Relaxed point defects in KNaSnS3 (Pnma)

Each is one defect in a periodic cell, named by the atoms that it adds and removes. Nearby atoms may have rearranged, and its site needn't be the most stable one. Unless it was free, the lattice is the bulk crystal's, which may come from another functional.

One S vacancy (K12Na12S35Sn12, charge +2), relaxed in r2SCAN:
71
Lattice="0 -11.8004 0 -12.0714 0 0 0 0 -14.4084" pbc="T T T"
K -2.159 -6.859 -14.379
K -2.157 -2.976 -14.375
S -7.831 -10.813 -12.953
S -7.987 -6.774 -12.919
S -7.988 -3.053 -12.919
S -11.785 -7.169 -12.163
S -11.786 -2.662 -12.164
S -3.465 -8.852 -11.97
Na -6.232 -8.549 -12.022
Na -6.232 -1.283 -12.017
S -3.466 -0.98 -11.965
S -3.484 -4.919 -11.904
Sn -9.627 -6.923 -11.282
Sn -9.627 -2.902 -11.283
Na -6.602 -4.915 -11.239
Sn -8.304 -10.814 -10.695
Sn -3.819 -10.814 -10.522
Na -0.527 -4.92 -10.386
Sn -3.615 -6.871 -10.333
Sn -3.612 -2.966 -10.334
Na -0.464 -8.785 -9.935
Na -0.465 -1.047 -9.934
S -9.585 -4.912 -9.764
S -9.471 -8.906 -9.677
S -9.48 -0.918 -9.678
S -6.067 -10.825 -9.517
S -5.778 -7.011 -9.487
S -5.774 -2.828 -9.485
S -2.208 -10.817 -8.848
S -1.916 -6.827 -8.752
S -1.913 -3.005 -8.752
K -8.204 -6.881 -7.232
K -8.209 -2.949 -7.233
K -3.955 -4.915 -7.067
K -8.26 -10.815 -7.027
K -3.909 -8.765 -7.003
K -3.907 -1.068 -7.001
S -10.282 -8.84 -5.469
S -10.267 -4.916 -5.521
S -10.283 -0.992 -5.471
S -6.416 -8.85 -5.126
S -6.399 -4.916 -5.145
S -6.416 -0.981 -5.127
S -2.461 -10.816 -4.689
S -2.456 -6.892 -4.697
S -2.454 -2.944 -4.695
Sn -8.471 -4.914 -4.051
Sn -8.474 -8.83 -4.006
Na -11.576 -6.873 -3.952
Na -11.576 -2.96 -3.951
Sn -8.474 -1.002 -4.008
Na -11.552 -10.817 -3.9
Na -5.531 -10.817 -3.209
Na -5.533 -6.875 -3.209
Na -5.535 -2.959 -3.208
Sn -2.438 -8.848 -3.121
Sn -2.45 -4.919 -3.137
Sn -2.438 -0.986 -3.122
S -8.489 -6.862 -2.456
S -8.488 -2.967 -2.455
S -8.502 -10.817 -2.447
S -0.389 -8.857 -1.974
S -0.383 -4.917 -2.035
S -0.389 -0.978 -1.973
S -4.25 -8.838 -1.656
S -4.235 -4.917 -1.652
S -4.249 -0.997 -1.657
K -9.863 -8.779 -0.186
K -9.863 -1.049 -0.184
K -10.039 -4.915 -0.146
K -2.304 -10.818 -0.025

One S vacancy (K12Na12S35Sn12, charge -2), relaxed in r2SCAN:
71
Lattice="0 -11.8004 0 -12.0714 0 0 0 0 -14.4084" pbc="T T T"
K -2.154 -6.88 -14.406
K -2.159 -2.953 -14.405
S -7.884 -10.82 -12.801
S -7.86 -6.886 -12.722
S -7.86 -2.955 -12.725
S -11.741 -10.819 -12.4
S -11.729 -6.892 -12.374
S -11.729 -2.946 -12.373
S -3.584 -8.85 -11.946
S -3.585 -4.919 -11.939
S -3.588 -0.986 -11.947
Sn -9.673 -10.819 -11.303
Sn -9.669 -6.88 -11.257
Sn -9.667 -2.957 -11.26
Na -6.604 -8.859 -11.178
Na -6.613 -0.979 -11.173
Na -6.598 -4.919 -11.146
Sn -3.648 -10.818 -10.376
Na -0.532 -8.855 -10.438
Sn -3.643 -6.888 -10.366
Na -0.531 -4.92 -10.442
Sn -3.646 -2.951 -10.371
Na -0.533 -0.98 -10.443
S -9.615 -8.869 -9.723
S -9.619 -4.918 -9.689
S -9.605 -0.967 -9.725
S -5.725 -10.82 -9.3
S -5.709 -6.89 -9.269
S -5.71 -2.948 -9.27
S -1.862 -10.817 -8.892
S -1.851 -6.887 -8.887
S -1.852 -2.951 -8.894
K -8.214 -10.821 -7.079
K -4.003 -8.851 -7.091
K -8.206 -6.924 -7.058
K -3.939 -4.916 -7.105
K -3.98 -0.987 -7.101
K -8.19 -2.886 -7.039
S -10.181 -8.811 -5.535
S -10.234 -4.902 -5.53
S -10.109 -0.999 -5.438
S -6.448 -8.815 -5.154
S -6.397 -1.011 -5.153
S -6.385 -4.919 -5.149
S -2.462 -10.818 -4.751
S -2.376 -6.879 -4.764
S -2.387 -2.951 -4.758
Na -11.55 -10.812 -4.227
Sn -8.459 -4.914 -3.986
Na -11.36 -6.906 -3.945
Na -11.344 -2.914 -3.916
Sn -8.504 -9.108 -3.772
Sn -8.409 -0.717 -3.698
Na -5.395 -10.807 -3.503
Sn -2.384 -8.832 -3.195
Na -5.669 -6.915 -3.24
Sn -2.382 -4.917 -3.193
Na -5.632 -2.924 -3.247
Sn -2.396 -0.999 -3.187
S -8.547 -6.797 -2.452
S -8.49 -3.065 -2.419
S -0.336 -8.882 -2.067
S -0.349 -0.946 -2.055
S -0.35 -4.915 -2.026
S -4.186 -8.853 -1.723
S -4.194 -4.923 -1.731
S -4.195 -0.971 -1.712
K -9.818 -8.787 -0.201
K -9.775 -4.925 -0.155
K -9.816 -1.057 -0.201
K -2.162 -10.815 -0.005

One S vacancy (K12Na12S35Sn12, charge +1, atomic moments summing to 0.7 μB), loosely relaxed in r2SCAN:
71
Lattice="0 -11.8004 0 -12.0714 0 0 0 0 -14.4084" pbc="T T T"
K -2.163 -6.858 -14.377
K -2.162 -2.975 -14.374
S -7.969 -6.802 -12.863
S -7.966 -3.029 -12.862
S -8.032 -10.814 -12.787
S -11.789 -7.119 -12.286
S -11.786 -2.711 -12.284
S -3.433 -8.835 -11.978
S -3.442 -0.995 -11.979
Na -6.288 -8.671 -11.872
S -3.474 -4.916 -11.934
Na -6.297 -1.161 -11.852
Sn -9.668 -6.915 -11.266
Sn -9.666 -2.917 -11.266
Na -6.617 -4.916 -11.234
Sn -8.409 -10.812 -10.474
Sn -3.665 -10.815 -10.467
Na -0.528 -4.914 -10.46
Sn -3.6 -6.87 -10.366
Sn -3.597 -2.96 -10.367
Na -0.412 -8.733 -9.994
Na -0.403 -1.094 -9.989
S -9.651 -4.915 -9.763
S -9.619 -8.726 -9.591
S -9.606 -1.106 -9.592
S -5.921 -10.816 -9.55
S -5.74 -6.975 -9.445
S -5.735 -2.862 -9.438
S -1.949 -10.814 -8.879
S -1.9 -6.811 -8.782
S -1.896 -3.014 -8.784
K -8.248 -6.87 -7.271
K -8.246 -2.964 -7.27
K -3.912 -8.8 -7.105
K -3.999 -4.913 -7.148
K -3.908 -1.028 -7.104
K -8.224 -10.818 -7.035
S -10.27 -8.845 -5.466
S -10.276 -4.917 -5.514
S -10.271 -0.989 -5.465
S -6.405 -4.917 -5.153
S -6.405 -8.844 -5.134
S -6.405 -0.992 -5.134
S -2.474 -10.819 -4.707
S -2.474 -6.894 -4.716
S -2.472 -2.94 -4.716
Sn -8.472 -4.917 -4.054
Sn -8.461 -8.828 -4.006
Na -11.577 -6.881 -3.956
Na -11.577 -2.955 -3.955
Sn -8.462 -1.006 -4.007
Na -11.552 -10.817 -3.911
Na -5.521 -10.818 -3.232
Na -5.534 -6.871 -3.223
Sn -2.446 -4.917 -3.16
Na -5.537 -2.963 -3.22
Sn -2.44 -8.849 -3.142
Sn -2.439 -0.987 -3.139
S -8.485 -10.817 -2.451
S -8.49 -6.862 -2.457
S -8.492 -2.972 -2.458
S -0.378 -4.918 -2.06
S -0.39 -8.859 -1.997
S -0.389 -0.975 -1.995
S -4.248 -8.838 -1.675
S -4.231 -4.917 -1.674
S -4.248 -0.997 -1.674
K -9.851 -8.778 -0.13
K -10.055 -4.914 -0.064
K -9.846 -1.051 -0.127
K -2.309 -10.817 -0.015

One Sn vacancy (K12Na12S36Sn11, charge -4), loosely relaxed in r2SCAN:
71
Lattice="0 -11.8004 0 -12.0714 0 0 0 0 -14.4084" pbc="T T T"
K -9.949 -8.75 -14.371
K -9.775 -4.894 -14.385
K -10.028 -0.981 -14.269
K -2.12 -6.942 -14.241
K -2.127 -2.899 -14.239
S -7.618 -10.808 -13.961
S -7.817 -6.894 -12.741
S -7.835 -2.914 -12.735
S -11.64 -6.905 -12.306
S -11.653 -2.942 -12.29
S -3.78 -8.636 -12.071
S -3.79 -1.209 -12.071
S -0.936 -10.828 -12.012
S -3.584 -4.92 -11.94
Sn -9.563 -6.938 -11.156
Na -6.593 -4.912 -11.164
Na -6.621 -8.852 -11.071
Sn -9.573 -2.902 -11.142
Na -6.626 -0.99 -11.064
Sn -3.029 -10.823 -10.683
Na -0.518 -4.924 -10.464
Sn -3.664 -6.901 -10.418
Sn -3.67 -2.939 -10.415
Na -0.179 -8.942 -10.101
Na -0.19 -0.909 -10.094
S -9.393 -8.748 -9.663
S -9.523 -4.923 -9.681
S -5.285 -10.818 -9.643
S -9.413 -1.093 -9.646
S -5.689 -6.828 -9.209
S -5.696 -3.007 -9.207
S -1.871 -6.897 -8.912
S -1.878 -2.947 -8.907
S -1.806 -10.824 -8.609
K -8.432 -10.82 -7.427
K -4.003 -8.919 -7.319
K -4.008 -0.921 -7.316
K -8.31 -6.927 -7.224
K -3.918 -4.921 -7.207
K -8.311 -2.912 -7.221
S -10.255 -8.847 -5.476
S -10.294 -4.92 -5.485
S -10.259 -0.992 -5.474
S -6.426 -8.84 -5.23
S -6.418 -4.918 -5.182
S -6.431 -1 -5.23
S -2.447 -10.82 -4.752
S -2.337 -6.861 -4.762
S -2.338 -2.977 -4.758
Na -11.609 -10.82 -4.088
Sn -8.473 -4.915 -4.014
Sn -8.443 -9.162 -3.938
Sn -8.447 -0.682 -3.935
Na -11.379 -6.919 -3.844
Na -11.377 -2.92 -3.838
Na -5.48 -10.819 -3.39
Na -5.618 -6.881 -3.326
Na -5.62 -2.955 -3.325
Sn -2.395 -8.826 -3.211
Sn -2.347 -4.921 -3.161
Sn -2.397 -1.012 -3.207
S -8.523 -6.896 -2.519
S -8.529 -2.94 -2.513
S -0.379 -8.893 -2.024
S -0.326 -4.921 -1.966
S -0.381 -0.948 -2.02
S -4.257 -8.784 -1.823
S -4.26 -1.053 -1.82
S -4.189 -4.92 -1.749
S -8.034 -10.821 -1.612
K -2.699 -10.818 -0.013

One interstitial S atom (K12Na12S37Sn12, charge -2), loosely relaxed in r2SCAN:
73
Lattice="0 -11.8004 0 -12.0714 0 0 0 0 -14.4084" pbc="T T T"
K -9.929 -8.853 -14.327
K -1.899 -11.627 -14.152
K -1.909 -6.114 -14.163
K -5.102 -2.954 -14.007
S -0.788 -2.963 -13.678
S -7.788 -10.824 -12.726
S -7.784 -6.883 -12.724
S -7.926 -2.952 -12.719
S -11.61 -10.931 -12.205
S -11.609 -6.77 -12.205
S -3.608 -8.853 -11.899
S -3.84 -5.068 -11.901
S -3.852 -0.841 -11.902
S -0.969 -2.951 -11.637
Sn -9.901 -2.954 -11.286
Sn -9.509 -10.849 -11.155
Sn -9.508 -6.856 -11.155
Na -6.537 -8.854 -11.149
Na -6.626 -4.872 -10.945
Na -6.627 -1.035 -10.944
Na -0.564 -8.854 -10.489
Sn -3.22 -2.954 -10.439
Sn -3.716 -10.79 -10.345
Sn -3.712 -6.918 -10.343
Na -0.276 -5.009 -9.864
Na -0.274 -0.899 -9.863
S -9.527 -8.853 -9.649
S -9.366 -5.019 -9.557
S -9.367 -0.886 -9.557
S -5.363 -2.956 -9.276
S -5.727 -10.753 -9.128
S -5.722 -6.953 -9.126
S -1.907 -10.763 -8.854
S -1.903 -6.948 -8.851
S -1.732 -2.952 -8.528
K -7.972 -2.948 -7.389
K -8.177 -10.774 -7.26
K -8.174 -6.922 -7.261
K -3.841 -4.928 -7.19
K -3.844 -0.98 -7.193
K -3.882 -8.853 -7.098
S -10.196 -8.843 -5.579
S -10.14 -4.898 -5.61
S -10.143 -0.992 -5.608
S -6.331 -4.957 -5.202
S -6.332 -0.933 -5.202
S -6.38 -8.848 -5.128
S -2.488 -10.77 -4.679
S -2.487 -6.922 -4.675
S -2.507 -2.943 -4.748
Na -11.552 -2.945 -4.193
Na -11.548 -10.793 -4.134
Na -11.549 -6.888 -4.135
Sn -8.388 -4.912 -4.083
Sn -8.389 -0.978 -4.083
Sn -8.448 -8.846 -4.035
Na -5.342 -2.944 -3.5
Na -5.388 -10.739 -3.289
Na -5.39 -6.956 -3.291
Sn -2.353 -4.902 -3.181
Sn -2.353 -0.985 -3.179
Sn -2.321 -8.848 -3.018
S -8.481 -10.829 -2.495
S -8.48 -6.864 -2.496
S -8.379 -2.945 -2.514
S -0.202 -4.924 -2.313
S -0.199 -0.96 -2.317
S -0.162 -8.84 -2.145
S -4.226 -4.945 -1.801
S -4.225 -0.948 -1.796
S -4.121 -8.845 -1.576
K -10.013 -4.886 -0.031
K -10.014 -1.023 -0.029

One interstitial S atom (K12Na12S37Sn12, charge -1, atomic moments summing to 0.6 μB), relaxed in r2SCAN:
73
Lattice="0 -11.8004 0 -12.0714 0 0 0 0 -14.4084" pbc="T T T"
K -9.864 -8.863 -14.359
K -2.063 -6.591 -14.255
K -2.096 -11.102 -14.239
K -5.197 -2.955 -14.045
S -0.825 -3.069 -13.887
S -7.784 -10.838 -12.723
S -7.784 -6.899 -12.713
S -7.984 -2.967 -12.67
S -11.628 -10.92 -12.25
S -11.619 -6.674 -12.22
S -1.041 -2.739 -11.958
S -3.604 -8.843 -11.899
S -3.739 -5.058 -11.946
S -3.831 -0.814 -11.947
Sn -9.529 -10.853 -11.18
Sn -9.52 -6.858 -11.156
Sn -9.915 -3.011 -11.206
Na -6.543 -8.859 -11.143
Na -6.638 -4.894 -10.943
Na -6.668 -1.03 -10.935
Na -0.54 -8.829 -10.486
Sn -3.315 -2.94 -10.537
Sn -3.722 -10.787 -10.336
Sn -3.693 -6.902 -10.337
Na -0.284 -5.016 -9.973
Na -0.251 -0.807 -9.932
S -9.565 -8.864 -9.668
S -9.408 -0.894 -9.57
S -9.337 -5.056 -9.521
S -5.385 -2.962 -9.303
S -5.737 -10.768 -9.136
S -5.708 -6.937 -9.144
S -1.91 -10.743 -8.855
S -1.883 -6.92 -8.854
S -1.686 -2.921 -8.786
K -8.004 -2.956 -7.349
K -8.208 -10.786 -7.241
K -8.172 -6.944 -7.227
K -3.791 -4.887 -7.199
K -3.81 -0.998 -7.204
K -3.884 -8.842 -7.087
S -10.203 -8.859 -5.513
S -10.145 -4.899 -5.537
S -10.158 -1.005 -5.527
S -6.314 -4.964 -5.215
S -6.324 -0.942 -5.218
S -6.364 -8.856 -5.117
S -2.448 -10.793 -4.656
S -2.447 -6.907 -4.664
S -2.467 -2.955 -4.7
Sn -8.352 -4.915 -4.061
Sn -8.357 -0.986 -4.057
Na -11.514 -10.822 -4.02
Sn -8.425 -8.861 -4.009
Na -11.513 -6.891 -4.049
Na -11.515 -2.951 -4.047
Na -5.337 -2.955 -3.503
Na -5.402 -10.751 -3.282
Na -5.39 -6.953 -3.286
Sn -2.314 -8.846 -3.05
Sn -2.346 -4.911 -3.121
Sn -2.367 -0.997 -3.127
S -8.43 -10.84 -2.462
S -8.42 -6.872 -2.474
S -8.321 -2.951 -2.48
S -0.219 -4.958 -2.186
S -0.259 -0.963 -2.151
S -0.205 -8.853 -2.047
S -4.238 -4.962 -1.773
S -4.256 -0.942 -1.776
S -4.095 -8.854 -1.567
K -9.866 -4.954 -0.066
K -9.931 -0.999 -0.039

One interstitial K atom (K13Na12S36Sn12, charge +1), relaxed in r2SCAN:
73
Lattice="0 -11.8004 0 -12.0714 0 0 0 0 -14.4084" pbc="T T T"
K -5.612 -10.816 -14.357
K -2.143 -6.87 -14.349
K -2.145 -2.972 -14.348
S -7.864 -6.966 -12.687
S -7.867 -2.97 -12.689
S -7.947 -10.868 -12.584
S -11.725 -6.947 -12.382
S -11.727 -2.997 -12.378
S -11.742 -10.873 -12.331
S -3.695 -8.927 -11.994
S -3.697 -4.965 -12.004
S -3.693 -0.998 -11.995
Sn -9.686 -6.93 -11.239
Na -6.62 -4.968 -11.153
Sn -9.686 -3.003 -11.238
Sn -9.755 -10.867 -11.119
Na -6.705 -1.051 -10.966
Na -6.714 -8.878 -10.947
Na -0.582 -8.885 -10.469
Na -0.568 -4.965 -10.488
Na -0.587 -1.053 -10.477
Sn -3.672 -10.863 -10.387
Sn -3.703 -6.923 -10.428
Sn -3.706 -3.005 -10.432
S -9.654 -4.967 -9.678
S -9.653 -8.878 -9.625
S -9.652 -1.054 -9.625
S -5.695 -10.869 -9.206
S -5.712 -6.91 -9.231
S -5.72 -3.02 -9.242
S -1.88 -6.929 -8.986
S -1.887 -3 -8.985
S -1.851 -10.868 -8.945
K -8.169 -10.829 -7.206
K -3.818 -8.876 -7.193
K -8.187 -6.88 -7.225
K -3.839 -4.962 -7.188
K -8.188 -2.972 -7.226
K -3.821 -1.051 -7.195
S -10.147 -4.923 -5.451
S -10.121 -8.871 -5.425
S -10.123 -0.982 -5.421
S -6.284 -8.818 -5.196
S -6.3 -4.922 -5.176
S -6.286 -1.025 -5.204
S -2.366 -10.825 -4.757
S -2.358 -6.888 -4.743
S -2.353 -2.963 -4.743
Sn -8.293 -8.853 -3.99
Sn -8.325 -4.925 -4.005
Sn -8.291 -0.999 -3.99
Na -11.433 -10.828 -3.945
Na -11.406 -6.883 -3.918
Na -11.428 -2.964 -3.926
Na -5.237 -10.823 -3.571
Na -5.386 -6.856 -3.301
Na -5.391 -2.986 -3.299
Sn -2.282 -8.847 -3.211
Sn -2.305 -4.925 -3.16
Sn -2.287 -1.002 -3.21
S -8.224 -10.826 -2.405
S -8.331 -6.893 -2.426
S -8.323 -2.96 -2.426
S -0.26 -8.853 -2.044
S -0.263 -4.922 -2.025
S -0.268 -0.989 -2.038
S -4.108 -8.847 -1.754
S -4.117 -0.999 -1.758
S -4.12 -4.921 -1.708
K -9.826 -4.964 -0.052
K -1.89 -10.818 -0.006
K -9.89 -8.882 -0.026
K -9.889 -1.052 -0.027

One interstitial Sn atom (K12Na12S36Sn13, charge +4), loosely relaxed in r2SCAN:
73
Lattice="0 -11.8004 0 -12.0714 0 0 0 0 -14.4084" pbc="T T T"
S -7.838 -10.809 -12.793
S -8.021 -6.837 -12.686
S -8.017 -2.983 -12.687
S -11.702 -10.817 -12.494
S -11.931 -6.755 -12.261
S -11.926 -3.098 -12.264
S -3.382 -8.855 -11.922
S -3.059 -4.922 -11.903
S -3.373 -0.985 -11.923
Sn -9.654 -10.819 -11.364
Na -6.553 -8.853 -11.285
Na -6.562 -4.909 -11.252
Na -6.533 -0.979 -11.313
Sn -9.765 -6.955 -11.199
Sn -9.763 -2.872 -11.201
Sn -0.62 -4.925 -10.709
Na -0.543 -9.046 -10.488
Na -0.537 -0.795 -10.493
Sn -3.517 -6.953 -10.416
Sn -3.505 -2.888 -10.413
Sn -3.651 -10.822 -10.329
S -9.76 -8.885 -9.704
S -10.156 -4.915 -9.685
S -9.77 -0.946 -9.701
S -5.764 -10.828 -9.376
S -5.543 -6.856 -9.331
S -5.536 -2.98 -9.337
S -1.511 -6.713 -9.068
S -1.498 -3.144 -9.068
S -1.893 -10.826 -8.814
K -8.283 -10.761 -7.274
K -8.26 -6.866 -7.256
K -8.248 -2.845 -7.258
K -3.997 -8.932 -7.054
K -4.173 -4.908 -7.081
K -3.97 -0.912 -7.048
Na -0.667 -5.085 -6.674
S -10.333 -8.757 -5.626
S -10.314 -4.846 -5.616
S -10.312 -0.946 -5.635
S -6.469 -8.766 -5.259
S -6.454 -0.938 -5.257
S -6.526 -4.855 -5.245
S -2.349 -10.773 -4.898
S -2.376 -6.791 -4.908
S -2.365 -2.951 -4.909
Sn -8.531 -8.8 -4.159
Sn -8.519 -0.92 -4.16
Na -11.551 -10.768 -4.086
Sn -8.54 -4.86 -4.078
Na -11.496 -2.851 -3.917
Na -11.469 -6.862 -3.848
Na -5.564 -10.761 -3.343
Sn -2.364 -8.823 -3.322
Na -5.582 -6.835 -3.324
Sn -2.425 -4.864 -3.276
Na -5.585 -2.892 -3.32
Sn -2.369 -0.926 -3.322
S -8.52 -10.76 -2.595
S -8.611 -6.831 -2.563
S -8.597 -2.892 -2.565
S -0.354 -8.822 -2.12
S -0.394 -4.859 -2.099
S -0.354 -0.917 -2.127
S -4.196 -8.796 -1.895
S -4.198 -0.935 -1.89
S -4.249 -4.867 -1.837
K -9.82 -8.894 -0.26
K -9.824 -0.887 -0.271
K -2.182 -10.773 -0.156
K -2.255 -6.886 -0.214
K -9.909 -4.89 -0.213
K -2.254 -2.853 -0.208

One interstitial Sn atom (K12Na12S36Sn13, charge +2), relaxed in r2SCAN:
73
Lattice="0 -11.8004 0 -12.0714 0 0 0 0 -14.4084" pbc="T T T"
K -2.391 -10.716 -14.284
K -2.323 -6.886 -14.323
K -2.385 -3.06 -14.285
Sn -10.712 -0.979 -14.192
S -7.951 -6.884 -12.671
S -11.708 -10.939 -12.579
S -7.867 -10.777 -12.617
S -7.859 -2.987 -12.614
S -11.704 -2.822 -12.577
S -11.862 -6.877 -12.392
S -3.697 -8.837 -11.902
S -3.702 -4.926 -11.906
S -3.778 -0.983 -11.938
Sn -9.807 -6.883 -11.291
Sn -9.709 -10.803 -11.223
Sn -9.704 -2.957 -11.224
Na -6.61 -8.796 -11.079
Na -6.611 -4.971 -11.073
Na -6.681 -0.982 -10.883
Sn -3.744 -10.815 -10.353
Na -0.686 -8.774 -10.416
Na -0.683 -4.988 -10.408
Sn -3.742 -2.952 -10.354
Na -0.65 -0.981 -10.431
Sn -3.733 -6.879 -10.317
S -9.873 -8.876 -9.709
S -9.866 -4.888 -9.711
S -9.797 -0.979 -9.705
S -5.751 -10.783 -9.155
S -5.773 -6.883 -9.181
S -5.749 -2.979 -9.155
S -1.873 -10.817 -8.971
S -1.872 -2.945 -8.971
S -1.928 -6.883 -8.851
K -8.281 -10.81 -7.19
K -8.257 -6.887 -7.212
K -8.28 -2.965 -7.191
K -3.869 -8.848 -7.113
K -3.869 -4.916 -7.115
K -3.837 -0.981 -7.11
S -10.235 -8.837 -5.433
S -10.232 -4.94 -5.435
S -10.309 -0.987 -5.433
S -6.378 -8.843 -5.206
S -6.376 -4.931 -5.207
S -6.418 -0.987 -5.157
S -2.409 -6.887 -4.675
S -2.347 -10.854 -4.638
S -2.346 -2.921 -4.638
Sn -8.392 -8.837 -4.019
Sn -8.39 -4.935 -4.019
Sn -8.469 -0.987 -4.018
Na -11.528 -6.888 -3.863
Na -11.447 -10.759 -3.836
Na -11.448 -3.017 -3.844
Na -5.392 -10.791 -3.43
Na -5.391 -2.983 -3.427
Na -5.491 -6.887 -3.291
Sn -2.4 -8.838 -3.098
Sn -2.401 -4.936 -3.096
Sn -2.334 -0.988 -3.098
S -8.461 -10.818 -2.451
S -8.385 -6.886 -2.436
S -8.459 -2.955 -2.45
S -0.388 -8.864 -1.916
S -0.386 -4.911 -1.918
S -0.248 -0.989 -1.873
S -4.273 -8.866 -1.716
S -4.274 -4.908 -1.714
S -4.164 -0.987 -1.667
K -6.856 -0.982 -0.311
K -9.83 -8.845 -0.141
K -9.83 -4.918 -0.141

One interstitial Sn atom (K12Na12S36Sn13, charge +3, atomic moments summing to 0.7 μB), loosely relaxed in r2SCAN:
73
Lattice="0 -11.8004 0 -12.0714 0 0 0 0 -14.4084" pbc="T T T"
S -7.842 -10.809 -12.801
S -7.983 -6.856 -12.738
S -7.991 -2.961 -12.735
S -11.706 -10.82 -12.481
S -11.872 -6.821 -12.311
S -11.88 -3 -12.301
S -3.433 -8.849 -11.933
S -3.136 -4.913 -11.897
S -3.424 -0.98 -11.925
Sn -9.654 -10.81 -11.358
Na -6.558 -8.846 -11.28
Na -6.594 -4.911 -11.262
Na -6.556 -0.976 -11.283
Sn -9.728 -6.933 -11.235
Sn -9.733 -2.885 -11.23
Sn -0.618 -4.913 -10.682
Na -0.533 -9.006 -10.489
Na -0.539 -0.83 -10.468
Sn -3.551 -6.942 -10.402
Sn -3.546 -2.887 -10.391
Sn -3.644 -10.813 -10.345
S -9.722 -8.872 -9.72
S -9.908 -4.912 -9.695
S -9.723 -0.944 -9.717
S -5.746 -10.814 -9.353
S -5.602 -6.851 -9.345
S -5.606 -2.971 -9.348
S -1.648 -6.835 -8.964
S -1.656 -3.031 -8.939
S -1.884 -10.81 -8.832
K -8.275 -10.771 -7.301
K -8.248 -6.872 -7.294
K -8.251 -2.867 -7.297
K -3.95 -8.885 -7.102
K -4.17 -4.9 -7.138
K -3.935 -0.928 -7.096
Na -0.657 -5.067 -6.819
S -10.321 -8.767 -5.622
S -10.334 -4.86 -5.609
S -10.306 -0.956 -5.627
S -6.453 -8.78 -5.261
S -6.442 -0.948 -5.259
S -6.523 -4.866 -5.25
S -2.365 -10.773 -4.882
S -2.364 -6.786 -4.895
S -2.366 -2.947 -4.891
Sn -8.516 -8.809 -4.159
Sn -8.506 -0.93 -4.16
Na -11.547 -10.773 -4.073
Sn -8.543 -4.869 -4.09
Na -11.474 -6.863 -3.852
Na -11.492 -2.864 -3.901
Na -5.559 -10.767 -3.35
Sn -2.367 -8.816 -3.315
Na -5.573 -6.837 -3.331
Sn -2.415 -4.863 -3.267
Na -5.574 -2.896 -3.327
Sn -2.374 -0.93 -3.309
S -8.524 -10.77 -2.592
S -8.604 -6.837 -2.569
S -8.595 -2.904 -2.569
S -0.357 -8.822 -2.115
S -0.388 -4.862 -2.084
S -0.358 -0.919 -2.118
S -4.198 -8.796 -1.887
S -4.203 -0.937 -1.876
S -4.246 -4.87 -1.836
K -9.848 -8.885 -0.218
K -2.25 -6.879 -0.166
K -9.917 -4.898 -0.173
K -2.253 -2.863 -0.159
K -9.849 -0.913 -0.226
K -2.186 -10.774 -0.118

One interstitial Sn atom (K12Na12S36Sn13, charge +1, atomic moments summing to 0.6 μB), loosely relaxed in r2SCAN:
73
Lattice="0 -11.8004 0 -12.0714 0 0 0 0 -14.4084" pbc="T T T"
K -2.355 -10.749 -14.325
K -2.29 -6.887 -14.344
K -2.352 -3.027 -14.325
Sn -10.687 -0.982 -14.112
S -7.949 -6.88 -12.681
S -11.698 -10.951 -12.554
S -7.858 -10.756 -12.592
S -7.856 -3.005 -12.592
S -11.697 -2.819 -12.551
S -11.832 -6.879 -12.41
S -3.802 -0.982 -11.953
S -3.706 -8.838 -11.92
S -3.71 -4.927 -11.921
Sn -9.786 -6.882 -11.257
Sn -9.695 -10.777 -11.157
Sn -9.693 -2.986 -11.16
Na -6.629 -8.784 -11.069
Na -6.629 -4.979 -11.066
Na -6.718 -0.982 -10.872
Sn -3.747 -10.813 -10.369
Na -0.64 -8.769 -10.434
Na -0.639 -4.993 -10.431
Sn -3.747 -2.952 -10.371
Na -0.602 -0.983 -10.439
Sn -3.732 -6.882 -10.331
S -9.838 -8.793 -9.655
S -9.833 -4.966 -9.657
S -9.771 -0.985 -9.679
S -5.761 -6.882 -9.17
S -5.741 -10.786 -9.145
S -5.74 -2.976 -9.145
S -1.867 -10.814 -8.997
S -1.868 -2.95 -8.997
S -1.918 -6.882 -8.876
K -8.318 -10.807 -7.208
K -8.302 -6.886 -7.225
K -8.317 -2.964 -7.209
K -3.85 -8.848 -7.117
K -3.85 -4.917 -7.117
K -3.826 -0.983 -7.12
S -10.25 -8.85 -5.411
S -10.248 -4.923 -5.412
S -10.32 -0.986 -5.404
S -6.389 -8.84 -5.221
S -6.387 -4.936 -5.221
S -6.437 -0.988 -5.192
S -2.389 -10.79 -4.693
S -2.415 -6.887 -4.701
S -2.385 -2.984 -4.692
Sn -8.392 -8.838 -4.015
Sn -8.391 -4.934 -4.015
Sn -8.463 -0.985 -4.009
Na -11.535 -6.886 -3.857
Na -11.487 -10.782 -3.803
Na -11.487 -2.992 -3.807
Na -5.385 -10.798 -3.455
Na -5.388 -2.978 -3.449
Na -5.479 -6.889 -3.305
Sn -2.413 -8.836 -3.129
Sn -2.411 -4.938 -3.13
Sn -2.325 -0.986 -3.148
S -8.44 -10.815 -2.447
S -8.383 -6.886 -2.433
S -8.436 -2.957 -2.448
S -0.4 -8.852 -1.932
S -0.398 -4.92 -1.933
S -0.301 -0.986 -1.798
S -4.274 -8.866 -1.725
S -4.272 -4.911 -1.725
S -4.192 -0.988 -1.723
K -6.848 -0.981 -0.268
K -9.845 -8.864 -0.106
K -9.844 -4.899 -0.106
